Relaxed structures from a DFT study of MoO2(CH3)Cl adsorbed on Mo(110)

They can include metastable forms and reference structures, such as a clean host or a free molecule. Learned potentials proposed many of the starting structures, and made any amorphous part.

A slab (CClH3Mo65O2), relaxed in rev-vdW-DF2 with the first 32 atoms held:
72
Lattice="10.9074 0 0 -3.6358 10.2836 0 0 0 25" pbc="T T F"
Mo 0 0 6
Mo 2.727 0 6
Mo 5.454 0 6
Mo 8.181 0 6
Mo -0.909 2.571 6
Mo 1.818 2.571 6
Mo 4.545 2.571 6
Mo 7.272 2.571 6
Mo -1.818 5.142 6
Mo 0.909 5.142 6
Mo 3.636 5.142 6
Mo 6.363 5.142 6
Mo -2.727 7.713 6
Mo 0 7.713 6
Mo 2.727 7.713 6
Mo 5.454 7.713 6
Mo 0.909 1.285 8.226
Mo 3.636 1.285 8.226
Mo 6.363 1.285 8.226
Mo 9.089 1.285 8.226
Mo 0 3.856 8.226
Mo 2.727 3.856 8.226
Mo 5.454 3.856 8.226
Mo 8.181 3.856 8.226
Mo -0.909 6.427 8.226
Mo 1.818 6.427 8.226
Mo 4.545 6.427 8.226
Mo 7.272 6.427 8.226
Mo -1.818 8.998 8.226
Mo 0.909 8.998 8.226
Mo 3.636 8.998 8.226
Mo 6.363 8.998 8.226
Mo 2.749 0.003 10.447
Mo 5.482 0.039 10.419
Mo 4.552 2.592 10.442
Mo 9.062 5.118 10.446
Mo 8.203 0.003 10.452
Mo -0.887 2.559 10.479
Mo 1.831 2.558 10.462
Mo 7.275 2.578 10.469
Mo 0.907 5.142 10.481
Mo 3.624 5.149 10.461
Mo 6.339 5.147 10.455
Mo -0.021 7.704 10.463
Mo 2.716 7.729 10.485
Mo 5.449 7.711 10.477
Mo 8.174 7.681 10.471
Mo -3.624 10.282 10.472
Mo 6.367 1.324 12.544
Mo 3.623 1.301 12.624
Mo 9.093 1.273 12.621
Mo 0.019 3.792 12.607
Mo 2.745 3.835 12.586
Mo 5.452 3.895 12.613
Mo 8.167 3.872 12.564
Mo 4.543 6.422 12.606
Mo 6.24 9.037 12.598
Mo 1.021 9.099 12.617
Mo 0.864 1.263 12.663
Mo 1.801 6.34 12.712
Mo -0.921 6.352 12.652
Mo 7.287 6.466 12.709
Mo -1.855 9 12.654
Mo 3.635 8.957 12.689
O -2.16 7.357 14.025
O 0.474 6.18 14.271
Mo -0.175 8.064 14.446
Cl 2.308 0.259 14.726
C 2.034 9.069 14.696
H 3.107 8.691 14.758
H 2.013 10.049 15.195
H 1.648 8.322 15.468

A slab (CClH3Mo65O2), relaxed in rev-vdW-DF2 with the first 32 atoms held:
72
Lattice="10.9074 0 0 -3.6358 10.2836 0 0 0 25" pbc="T T F"
Mo 0 0 6
Mo 2.727 0 6
Mo 5.454 0 6
Mo 8.181 0 6
Mo -0.909 2.571 6
Mo 1.818 2.571 6
Mo 4.545 2.571 6
Mo 7.272 2.571 6
Mo -1.818 5.142 6
Mo 0.909 5.142 6
Mo 3.636 5.142 6
Mo 6.363 5.142 6
Mo -2.727 7.713 6
Mo 0 7.713 6
Mo 2.727 7.713 6
Mo 5.454 7.713 6
Mo 0.909 1.285 8.226
Mo 3.636 1.285 8.226
Mo 6.363 1.285 8.226
Mo 9.089 1.285 8.226
Mo 0 3.856 8.226
Mo 2.727 3.856 8.226
Mo 5.454 3.856 8.226
Mo 8.181 3.856 8.226
Mo -0.909 6.427 8.226
Mo 1.818 6.427 8.226
Mo 4.545 6.427 8.226
Mo 7.272 6.427 8.226
Mo -1.818 8.998 8.226
Mo 0.909 8.998 8.226
Mo 3.636 8.998 8.226
Mo 6.363 8.998 8.226
Mo 1.836 2.603 10.421
Mo 4.572 2.561 10.448
Mo 0.891 5.162 10.447
Mo 2.704 7.706 10.448
Mo 5.426 7.693 10.441
Mo 2.74 0.007 10.467
Mo -0.903 2.584 10.468
Mo 7.282 2.558 10.473
Mo -1.812 5.141 10.466
Mo 3.634 5.142 10.468
Mo 6.367 5.138 10.456
Mo -0.023 7.725 10.484
Mo 8.164 7.72 10.476
Mo -3.632 10.274 10.49
Mo 1.823 10.279 10.466
Mo 4.547 10.27 10.472
Mo 0.973 1.372 12.535
Mo 2.727 3.876 12.534
Mo 6.315 1.317 12.601
Mo 5.438 3.838 12.629
Mo 8.085 3.89 12.587
Mo -0.896 6.376 12.594
Mo 1.794 6.404 12.623
Mo 4.541 6.417 12.565
Mo 7.256 6.408 12.602
Mo 0.998 8.939 12.586
Mo 3.656 1.244 12.681
Mo 9.087 1.306 12.724
Mo -0.055 3.832 12.698
Mo 6.341 8.906 12.66
Mo 3.628 9.034 12.652
Mo -1.855 8.988 12.834
O 2.213 0.501 14.001
O -0.339 2.156 13.989
Mo 0.196 0.035 14.468
H -1.591 8.022 14.718
Cl 5.026 9.857 14.835
C -2.435 8.572 15.269
H 7.838 7.761 15.65
H -1.875 9.052 16.102

A slab (CClH3Mo65O2), relaxed in rev-vdW-DF2 with the first 32 atoms held:
72
Lattice="10.9074 0 0 -3.6358 10.2836 0 0 0 25" pbc="T T F"
Mo 0 0 6
Mo 2.727 0 6
Mo 5.454 0 6
Mo 8.181 0 6
Mo -0.909 2.571 6
Mo 1.818 2.571 6
Mo 4.545 2.571 6
Mo 7.272 2.571 6
Mo -1.818 5.142 6
Mo 0.909 5.142 6
Mo 3.636 5.142 6
Mo 6.363 5.142 6
Mo -2.727 7.713 6
Mo 0 7.713 6
Mo 2.727 7.713 6
Mo 5.454 7.713 6
Mo 0.909 1.285 8.226
Mo 3.636 1.285 8.226
Mo 6.363 1.285 8.226
Mo 9.089 1.285 8.226
Mo 0 3.856 8.226
Mo 2.727 3.856 8.226
Mo 5.454 3.856 8.226
Mo 8.181 3.856 8.226
Mo -0.909 6.427 8.226
Mo 1.818 6.427 8.226
Mo 4.545 6.427 8.226
Mo 7.272 6.427 8.226
Mo -1.818 8.998 8.226
Mo 0.909 8.998 8.226
Mo 3.636 8.998 8.226
Mo 6.363 8.998 8.226
Mo 8.182 0.021 10.446
Mo 0.875 5.113 10.418
Mo 5.478 0.017 10.471
Mo 1.817 2.561 10.457
Mo 4.553 2.572 10.47
Mo 7.26 2.59 10.454
Mo 9.991 2.561 10.465
Mo 3.632 5.14 10.465
Mo 6.35 5.148 10.472
Mo 9.077 5.127 10.452
Mo -2.711 7.699 10.469
Mo -0.007 7.699 10.458
Mo 2.731 7.728 10.469
Mo 5.456 7.704 10.475
Mo -3.626 10.268 10.471
Mo -0.91 10.274 10.475
Mo 0.905 1.288 12.621
Mo 9.083 1.304 12.558
Mo 3.552 1.372 12.59
Mo 5.442 3.841 12.611
Mo 8.162 3.842 12.606
Mo 0.002 3.887 12.573
Mo 2.737 3.85 12.615
Mo 1.82 6.365 12.581
Mo 7.279 6.417 12.587
Mo 3.7 8.996 12.617
Mo 6.415 8.987 12.599
Mo 6.324 1.246 12.693
Mo -0.878 6.428 12.655
Mo -1.841 9.054 12.66
Mo 0.858 9.064 12.682
Mo 4.593 6.436 12.765
O 2.349 9.869 13.975
O 4.286 7.765 14.295
Mo 2.324 7.747 14.531
Cl -0.528 8.071 14.689
H 2.969 5.429 15.936
C 2.14 6.152 15.944
H 1.186 5.606 15.956
H 2.217 6.752 16.88

A slab (CClH3Mo65O2), relaxed in rev-vdW-DF2 with the first 32 atoms held:
72
Lattice="10.9074 0 0 -3.6358 10.2836 0 0 0 25" pbc="T T F"
Mo 0 0 6
Mo 2.727 0 6
Mo 5.454 0 6
Mo 8.181 0 6
Mo -0.909 2.571 6
Mo 1.818 2.571 6
Mo 4.545 2.571 6
Mo 7.272 2.571 6
Mo -1.818 5.142 6
Mo 0.909 5.142 6
Mo 3.636 5.142 6
Mo 6.363 5.142 6
Mo -2.727 7.713 6
Mo 0 7.713 6
Mo 2.727 7.713 6
Mo 5.454 7.713 6
Mo 0.909 1.285 8.226
Mo 3.636 1.285 8.226
Mo 6.363 1.285 8.226
Mo 9.089 1.285 8.226
Mo 0 3.856 8.226
Mo 2.727 3.856 8.226
Mo 5.454 3.856 8.226
Mo 8.181 3.856 8.226
Mo -0.909 6.427 8.226
Mo 1.818 6.427 8.226
Mo 4.545 6.427 8.226
Mo 7.272 6.427 8.226
Mo -1.818 8.998 8.226
Mo 0.909 8.998 8.226
Mo 3.636 8.998 8.226
Mo 6.363 8.998 8.226
Mo 2.698 0.002 10.448
Mo -1.795 5.182 10.422
Mo -2.72 7.731 10.445
Mo 1.792 10.265 10.442
Mo 8.178 0.002 10.483
Mo 10.891 0.008 10.465
Mo 4.537 2.537 10.464
Mo 1.813 2.565 10.467
Mo 7.261 2.571 10.482
Mo 9.992 2.581 10.473
Mo 0.929 5.146 10.453
Mo 3.651 5.143 10.472
Mo 6.389 5.145 10.461
Mo 0.004 7.719 10.467
Mo 2.749 7.703 10.476
Mo 5.47 7.7 10.467
Mo -0.904 6.462 12.548
Mo 6.34 1.22 12.646
Mo 0.9 1.288 12.605
Mo 0.046 3.847 12.635
Mo 2.621 3.903 12.587
Mo 8.294 3.938 12.634
Mo 1.828 6.432 12.623
Mo 7.273 6.428 12.636
Mo 3.662 8.939 12.61
Mo -1.821 9.032 12.605
Mo 0.894 9.008 12.556
Mo 6.375 8.985 12.589
Mo 9.072 1.216 12.732
Mo 3.632 1.318 12.694
Mo 5.398 3.844 12.669
Mo 4.492 6.417 12.663
O 5.032 2.17 13.996
O 7.728 1.055 14.273
Mo 7.068 2.925 14.457
H -1.153 4.372 14.559
Cl 5.89 5.439 14.705
C 9 3.744 15.125
H 9.568 2.895 15.539
H 8.712 4.444 15.935

A slab (CClH3Mo65O2), relaxed in rev-vdW-DF2 with the first 32 atoms held:
72
Lattice="10.9074 0 0 -3.6358 10.2836 0 0 0 25" pbc="T T F"
Mo 0 0 6
Mo 2.727 0 6
Mo 5.454 0 6
Mo 8.181 0 6
Mo -0.909 2.571 6
Mo 1.818 2.571 6
Mo 4.545 2.571 6
Mo 7.272 2.571 6
Mo -1.818 5.142 6
Mo 0.909 5.142 6
Mo 3.636 5.142 6
Mo 6.363 5.142 6
Mo -2.727 7.713 6
Mo 0 7.713 6
Mo 2.727 7.713 6
Mo 5.454 7.713 6
Mo 0.909 1.285 8.226
Mo 3.636 1.285 8.226
Mo 6.363 1.285 8.226
Mo 9.089 1.285 8.226
Mo 0 3.856 8.226
Mo 2.727 3.856 8.226
Mo 5.454 3.856 8.226
Mo 8.181 3.856 8.226
Mo -0.909 6.427 8.226
Mo 1.818 6.427 8.226
Mo 4.545 6.427 8.226
Mo 7.272 6.427 8.226
Mo -1.818 8.998 8.226
Mo 0.909 8.998 8.226
Mo 3.636 8.998 8.226
Mo 6.363 8.998 8.226
Mo 4.533 2.529 10.437
Mo 0.904 5.149 10.441
Mo 6.409 5.16 10.447
Mo 8.156 0.01 10.466
Mo 1.816 2.559 10.466
Mo 7.253 2.569 10.477
Mo 9.987 2.583 10.469
Mo 3.629 5.145 10.454
Mo -1.818 5.157 10.459
Mo -2.718 7.724 10.458
Mo 0 7.714 10.47
Mo 2.739 7.7 10.469
Mo 5.465 7.701 10.483
Mo -3.634 10.282 10.456
Mo -0.914 10.257 10.455
Mo 1.813 10.275 10.468
Mo 5.378 3.823 12.522
Mo 0.921 1.275 12.597
Mo 3.678 1.299 12.645
Mo 9.124 1.258 12.559
Mo 0.032 3.839 12.584
Mo 2.658 3.914 12.629
Mo -0.908 6.426 12.571
Mo 1.856 6.417 12.604
Mo -1.798 9.019 12.601
Mo 0.918 9.047 12.602
Mo 3.643 9.005 12.611
Mo 6.379 9.003 12.583
Mo 8.165 3.881 12.743
Mo 7.27 6.405 12.681
Mo 4.523 6.462 12.673
Mo 6.483 1.199 12.928
O 3.979 2.989 13.866
H 9.343 3.982 14.455
Mo 6.428 3.509 14.67
O 6.274 1.648 14.807
Cl 5.909 6.077 14.893
C 8.468 3.841 15.199
H 8.786 2.966 15.791
H 8.533 4.76 15.808
